Relaxed structures: P42/nmc ZrO2(001) on I-43d Bi4Si3O12(100)

8 cells of ZrO2(001) on 1 of Bi4Si3O12(100), with [1-10] along [001]; the film is strained by +0.7% and +0.7% in the plane and −0.1% along its normal. The learned potential PET-MAD placed the film on the substrate, for up to three pairs of terminations. DFT then relaxed up to 6 Å on each side of the interface, with the rest of the substrate held and the rest of the film rigid, and the same atoms of each slab alone.

The interface (32 Bi, 208 O, 24 Si and 56 Zr atoms), relaxed in r2SCAN+rVV10:
320
Lattice="10.2388 0 0 0 10.2388 0 0 0 53.76" pbc="T T F"
O 3.492 2.33 7.142
O 5.059 0.026 7.183
Si 4.612 1.431 7.843
O 4.052 5.006 8.29
O 1.182 4.825 8.407
Bi 3.845 8.925 8.41
O 5.817 2.278 8.598
Bi 1.823 2.095 8.656
O 9.797 1.547 9.042
O 5.632 8.186 9.05
Si 2.65 5.071 9.087
O 3.74 0.775 9.152
O 8.189 3.725 9.403
Bi 5.773 4.239 9.398
O 7.503 6.41 9.728
Bi 9.572 5.408 9.78
O 2.712 3.661 10.042
O 2.654 6.431 9.957
Si 9.009 2.445 10.079
Si 6.514 7.585 10.255
O 3.141 9.016 10.666
O 1.729 1.225 10.839
O 7.296 8.872 10.945
Bi 5.981 0.85 11.089
O 8.119 1.488 11.072
O 10.002 3.43 11.06
Bi 9.396 9.433 11.149
O 5.53 6.952 11.422
Si 2.539 0.011 11.55
O 5.628 3.016 11.526
O 9.674 7.285 11.585
Bi 3.343 6.974 11.884
Bi 1.866 3.362 12.055
O 1.183 5.471 12.187
O 3.84 4.78 12.316
O 3.794 0.629 12.418
O 1.363 9.545 12.472
Si 5.085 3.884 12.819
Si 0.015 6.396 12.822
O 6.462 0.614 13.201
O 8.897 9.624 13.201
O 6.337 4.734 13.429
O 9.021 5.505 13.429
Bi 8.508 3.389 13.644
Bi 6.85 6.85 13.644
O 4.505 2.945 14.033
O 0.614 7.294 14.033
Si 7.679 0 14.095
O 0.386 3.174 14.157
O 4.734 7.065 14.157
Bi 4.29 0.829 14.546
Bi 0.829 9.409 14.546
O 2.174 1.342 14.761
O 2.945 8.897 14.761
O 8.293 1.218 14.989
O 7.065 9.021 14.989
Si 1.28 2.56 15.375
Si 3.84 7.679 15.375
O 8.293 3.902 15.76
O 7.065 6.337 15.76
O 2.174 3.777 15.989
O 2.945 6.462 15.989
Bi 4.29 4.29 16.204
Bi 0.829 5.949 16.204
O 0.386 1.945 16.592
O 4.734 8.293 16.592
O 4.505 2.174 16.717
Si 7.679 5.119 16.655
O 0.614 8.065 16.717
Bi 8.508 1.73 17.105
Bi 6.85 8.508 17.105
O 6.337 0.386 17.32
O 9.021 9.853 17.32
O 6.462 4.505 17.549
O 8.897 5.734 17.549
Si 5.119 1.28 17.935
Si 0 8.959 17.935
O 3.777 4.505 18.32
O 1.342 5.734 18.32
O 3.902 0.386 18.549
O 1.218 9.853 18.549
Bi 1.73 1.73 18.764
Bi 3.389 8.508 18.764
O 5.734 2.174 19.152
Si 2.56 5.119 19.214
O 9.624 8.065 19.152
O 9.853 1.945 19.277
O 5.505 8.293 19.277
Bi 5.949 4.29 19.665
Bi 9.409 5.949 19.665
O 8.065 3.777 19.88
O 7.294 6.462 19.88
O 1.945 3.902 20.109
O 3.174 6.337 20.109
Si 8.959 2.56 20.494
Si 6.399 7.679 20.494
O 1.945 1.218 20.88
O 3.174 9.021 20.88
O 8.065 1.342 21.108
O 7.294 8.897 21.108
Bi 5.949 0.829 21.324
Bi 9.409 9.409 21.324
O 9.853 3.174 21.712
O 5.505 7.065 21.712
Si 2.56 0 21.774
O 5.734 2.945 21.837
O 9.624 7.294 21.837
Bi 1.73 3.389 22.225
Bi 3.389 6.85 22.225
O 3.902 4.734 22.44
O 1.218 5.505 22.44
O 1.34 9.584 22.608
O 3.724 0.657 22.718
Si 10.229 6.382 23.037
Si 5.136 3.854 23.054
O 6.366 0.564 23.399
O 8.82 9.515 23.427
O 6.352 4.766 23.613
O 9.036 5.513 23.689
Bi 8.527 3.452 24.031
Bi 6.828 6.867 24.067
O 4.542 3.001 24.318
O 0.622 7.224 24.307
O 4.784 7.338 24.331
Si 7.608 10.192 24.264
O 0.424 3.325 24.625
Bi 4.213 0.875 24.748
Bi 0.838 9.436 24.81
O 3.038 8.995 25.047
O 8.215 1.24 25.064
O 2.15 1.41 25.126
O 6.906 9.071 25.221
Si 3.901 7.75 25.638
Si 1.36 2.677 25.816
O 3.174 6.332 26.026
O 6.381 6.019 26.125
O 8.145 3.95 26.172
Bi 0.632 6.133 26.298
O 2.373 3.796 26.387
Bi 4.342 4.617 26.501
O 8.809 6.544 26.556
O 1.11 8.13 26.735
O 9.565 9.728 26.713
Si 7.72 5.387 26.863
O 4.63 8.212 27.049
O 0.444 2.148 27.06
Bi 8.733 1.447 27.174
Bi 6.434 9.154 27.462
Si 0.336 9.122 27.904
O 7.355 5.126 28.448
O 1.761 9.834 28.459
O 4.516 4.973 28.798
O 10.035 7.857 28.848
O 5.004 10.175 28.928
O 2.46 2.394 28.996
O 10.091 4.926 28.989
O 2.421 7.149 29.032
O 7.083 7.796 28.984
O 9.662 0.022 29.057
O 7.354 2.358 29.116
Zr 3.37 8.822 29.58
Zr 1.176 1.145 29.884
Zr 8.613 3.863 29.915
Zr 6.007 6.15 29.884
Zr 3.387 3.744 30.035
Zr 0.872 6.347 29.994
Zr 6.1 1.214 30.181
Zr 8.671 8.662 30.215
O 9.964 2.426 30.648
O 4.787 7.709 30.61
O 4.808 2.605 30.875
O 2.426 10.076 30.932
O 2.05 4.907 31.009
O 7.176 4.913 31.018
O 7.382 10.075 30.955
O 9.754 7.303 31.269
O 4.682 5.102 31.505
O 7.245 7.429 31.549
O 2.188 2.315 31.601
O 9.64 4.774 31.621
O 2.079 7.461 31.615
O 9.875 9.9 31.63
O 4.924 0.053 31.682
O 7.246 2.323 31.747
Zr 0.753 3.524 32.497
Zr 5.852 3.658 32.539
Zr 5.858 8.686 32.472
Zr 8.448 0.914 32.646
Zr 3.241 6.106 32.618
Zr 3.35 0.94 32.663
Zr 8.438 6.092 32.676
Zr 0.764 8.59 32.705
O 9.857 2.181 33.519
O 4.599 7.429 33.494
O 4.708 2.296 33.59
O 2.046 4.76 33.611
O 7.212 9.802 33.594
O 2.078 9.877 33.632
O 7.191 4.723 33.664
O 9.754 7.336 33.743
O 4.596 4.845 34.143
O 2.162 2.155 34.211
O 9.75 4.773 34.182
O 2.092 7.307 34.198
O 7.211 7.267 34.183
O 4.599 9.935 34.197
O 9.746 9.9 34.209
O 7.362 2.053 34.267
Zr 0.806 0.924 35.21
Zr 5.925 0.924 35.21
Zr 3.365 3.483 35.21
Zr 8.485 3.483 35.21
Zr 0.806 6.043 35.21
Zr 5.925 6.043 35.21
Zr 3.365 8.603 35.21
Zr 8.485 8.603 35.21
O 4.65 2.208 36.24
O 9.77 2.208 36.24
O 2.091 4.768 36.24
O 7.21 4.768 36.24
O 4.65 7.328 36.24
O 9.77 7.328 36.24
O 2.091 9.887 36.24
O 7.21 9.887 36.24
O 2.09 2.207 36.778
O 7.21 2.207 36.778
O 4.65 4.766 36.778
O 9.769 4.766 36.778
O 2.09 7.326 36.778
O 7.21 7.326 36.778
O 4.65 9.886 36.778
O 9.769 9.886 36.778
Zr 3.366 0.924 37.809
Zr 8.486 0.924 37.809
Zr 0.806 3.484 37.809
Zr 5.926 3.484 37.809
Zr 3.366 6.044 37.809
Zr 8.486 6.044 37.809
Zr 0.806 8.604 37.809
Zr 5.926 8.604 37.809
O 4.648 2.204 38.84
O 9.767 2.204 38.84
O 2.088 4.764 38.84
O 7.208 4.764 38.84
O 4.648 7.324 38.84
O 9.767 7.324 38.84
O 2.088 9.883 38.84
O 7.208 9.883 38.84
O 2.087 2.203 39.377
O 7.206 2.203 39.377
O 4.647 4.763 39.377
O 9.766 4.763 39.377
O 2.087 7.322 39.377
O 7.206 7.322 39.377
O 4.647 9.882 39.377
O 9.766 9.882 39.377
Zr 0.806 0.924 40.407
Zr 5.925 0.924 40.407
Zr 3.365 3.483 40.407
Zr 8.485 3.483 40.407
Zr 0.806 6.043 40.407
Zr 5.925 6.043 40.407
Zr 3.365 8.603 40.407
Zr 8.485 8.603 40.407
O 4.655 2.214 41.404
O 9.775 2.214 41.404
O 2.096 4.774 41.404
O 7.215 4.774 41.404
O 4.655 7.334 41.404
O 9.775 7.334 41.404
O 2.096 9.893 41.404
O 7.215 9.893 41.404
O 2.094 2.207 42.026
O 7.213 2.207 42.026
O 4.653 4.767 42.026
O 9.773 4.767 42.026
O 2.094 7.327 42.026
O 7.213 7.327 42.026
O 4.653 9.886 42.026
O 9.773 9.886 42.026
Zr 3.357 0.915 43.021
Zr 8.476 0.915 43.021
Zr 0.797 3.475 43.021
Zr 5.917 3.475 43.021
Zr 3.357 6.035 43.021
Zr 8.476 6.035 43.021
Zr 0.797 8.594 43.021
Zr 5.917 8.594 43.021
O 4.652 2.185 43.98
O 9.771 2.185 43.98
O 2.092 4.745 43.98
O 7.212 4.745 43.98
O 4.652 7.305 43.98
O 9.771 7.305 43.98
O 2.092 9.864 43.98
O 7.212 9.864 43.98
O 2.096 2.18 44.73
O 7.215 2.18 44.73
O 4.655 4.74 44.73
O 9.775 4.74 44.73
O 2.096 7.3 44.73
O 7.215 7.3 44.73
O 4.655 9.86 44.73
O 9.775 9.86 44.73
Zr 0.814 0.902 45.653
Zr 5.934 0.902 45.653
Zr 3.374 3.462 45.653
Zr 8.493 3.462 45.653
Zr 0.814 6.021 45.653
Zr 5.934 6.021 45.653
Zr 3.374 8.581 45.653
Zr 8.493 8.581 45.653
O 4.654 2.184 46.589
O 9.774 2.184 46.589
O 2.095 4.744 46.589
O 7.214 4.744 46.589
O 4.654 7.304 46.589
O 9.774 7.304 46.589
O 2.095 9.863 46.589
O 7.214 9.863 46.589

The strained slab of P42/nmc ZrO2(001) alone (112 O and 56 Zr atoms), relaxed in r2SCAN+rVV10:
168
Lattice="10.2388 0 0 0 10.2388 0 0 0 30.72" pbc="T T F"
O 7.268 2.166 6.587
O 2.527 2.547 6.574
O 9.826 4.728 6.586
O 5.085 5.108 6.574
O 2.148 7.286 6.586
O 7.645 7.668 6.574
O 4.706 9.847 6.586
O 10.206 10.227 6.574
Zr 5.955 0.856 7.509
Zr 1.276 1.295 7.485
Zr 8.515 3.416 7.51
Zr 3.834 3.855 7.485
Zr 0.836 5.975 7.509
Zr 6.394 6.415 7.485
Zr 3.395 8.535 7.51
Zr 8.953 8.975 7.485
O 4.917 2.376 8.401
O 10.034 2.377 8.401
O 2.352 4.934 8.403
O 7.474 4.933 8.402
O 4.914 7.496 8.402
O 10.035 7.494 8.401
O 2.354 10.052 8.403
O 7.472 10.054 8.403
O 2.233 2.251 9.229
O 7.494 2.393 9.234
O 4.791 4.812 9.229
O 10.051 4.952 9.234
O 7.351 7.371 9.229
O 2.372 7.51 9.234
O 9.91 9.931 9.229
O 4.931 10.072 9.234
Zr 3.414 0.865 10.175
Zr 8.524 0.875 10.174
Zr 0.846 3.436 10.171
Zr 5.975 3.426 10.172
Zr 3.405 5.995 10.174
Zr 8.534 5.985 10.174
Zr 0.855 8.545 10.172
Zr 5.965 8.555 10.172
O 4.707 2.163 11.16
O 9.828 2.161 11.16
O 2.148 4.719 11.161
O 7.264 4.723 11.161
O 4.708 7.281 11.16
O 9.825 7.283 11.16
O 2.145 9.841 11.162
O 7.266 9.84 11.161
O 7.25 2.146 11.768
O 2.139 2.151 11.774
O 4.696 4.714 11.775
O 9.808 4.707 11.768
O 2.131 7.264 11.768
O 7.257 7.272 11.774
O 4.689 9.827 11.768
O 9.815 9.834 11.774
Zr 0.847 0.876 12.776
Zr 5.966 0.876 12.776
Zr 3.406 3.436 12.776
Zr 8.526 3.436 12.776
Zr 0.847 5.995 12.776
Zr 5.966 5.995 12.776
Zr 3.406 8.555 12.776
Zr 8.526 8.555 12.776
O 4.691 2.16 13.806
O 9.811 2.16 13.806
O 2.132 4.72 13.806
O 7.251 4.72 13.806
O 4.691 7.28 13.806
O 9.811 7.28 13.806
O 2.132 9.84 13.806
O 7.251 9.84 13.806
O 2.131 2.159 14.344
O 7.251 2.159 14.344
O 4.691 4.719 14.344
O 9.81 4.719 14.344
O 2.131 7.278 14.344
O 7.251 7.278 14.344
O 4.691 9.838 14.344
O 9.81 9.838 14.344
Zr 3.407 0.877 15.375
Zr 8.527 0.877 15.375
Zr 0.848 3.437 15.375
Zr 5.967 3.437 15.375
Zr 3.407 5.996 15.375
Zr 8.527 5.996 15.375
Zr 0.848 8.556 15.375
Zr 5.967 8.556 15.375
O 4.689 2.157 16.406
O 9.808 2.157 16.406
O 2.129 4.716 16.406
O 7.248 4.716 16.406
O 4.689 7.276 16.406
O 9.808 7.276 16.406
O 2.129 9.836 16.406
O 7.248 9.836 16.406
O 2.128 2.155 16.942
O 7.247 2.155 16.942
O 4.688 4.715 16.942
O 9.807 4.715 16.942
O 2.128 7.274 16.942
O 7.247 7.274 16.942
O 4.688 9.834 16.942
O 9.807 9.834 16.942
Zr 0.847 0.876 17.973
Zr 5.966 0.876 17.973
Zr 3.406 3.436 17.973
Zr 8.526 3.436 17.973
Zr 0.847 5.995 17.973
Zr 5.966 5.995 17.973
Zr 3.406 8.555 17.973
Zr 8.526 8.555 17.973
O 4.696 2.167 18.97
O 9.816 2.167 18.97
O 2.137 4.726 18.97
O 7.256 4.726 18.97
O 4.696 7.286 18.97
O 9.816 7.286 18.97
O 2.137 9.846 18.97
O 7.256 9.846 18.97
O 2.135 2.16 19.592
O 7.254 2.16 19.592
O 4.694 4.719 19.592
O 9.814 4.719 19.592
O 2.135 7.279 19.592
O 7.254 7.279 19.592
O 4.694 9.839 19.592
O 9.814 9.839 19.592
Zr 3.398 0.868 20.587
Zr 8.517 0.868 20.587
Zr 0.838 3.427 20.587
Zr 5.958 3.427 20.587
Zr 3.398 5.987 20.587
Zr 8.517 5.987 20.587
Zr 0.838 8.547 20.587
Zr 5.958 8.547 20.587
O 4.693 2.138 21.546
O 9.812 2.138 21.546
O 2.133 4.697 21.546
O 7.252 4.697 21.546
O 4.693 7.257 21.546
O 9.812 7.257 21.546
O 2.133 9.817 21.546
O 7.252 9.817 21.546
O 2.137 2.133 22.296
O 7.256 2.133 22.296
O 4.696 4.692 22.296
O 9.816 4.692 22.296
O 2.137 7.252 22.296
O 7.256 7.252 22.296
O 4.696 9.812 22.296
O 9.816 9.812 22.296
Zr 0.855 0.854 23.219
Zr 5.974 0.854 23.219
Zr 3.415 3.414 23.219
Zr 8.534 3.414 23.219
Zr 0.855 5.974 23.219
Zr 5.974 5.974 23.219
Zr 3.415 8.533 23.219
Zr 8.534 8.533 23.219
O 4.695 2.137 24.155
O 9.815 2.137 24.155
O 2.135 4.696 24.155
O 7.255 4.696 24.155
O 4.695 7.256 24.155
O 9.815 7.256 24.155
O 2.135 9.816 24.155
O 7.255 9.816 24.155
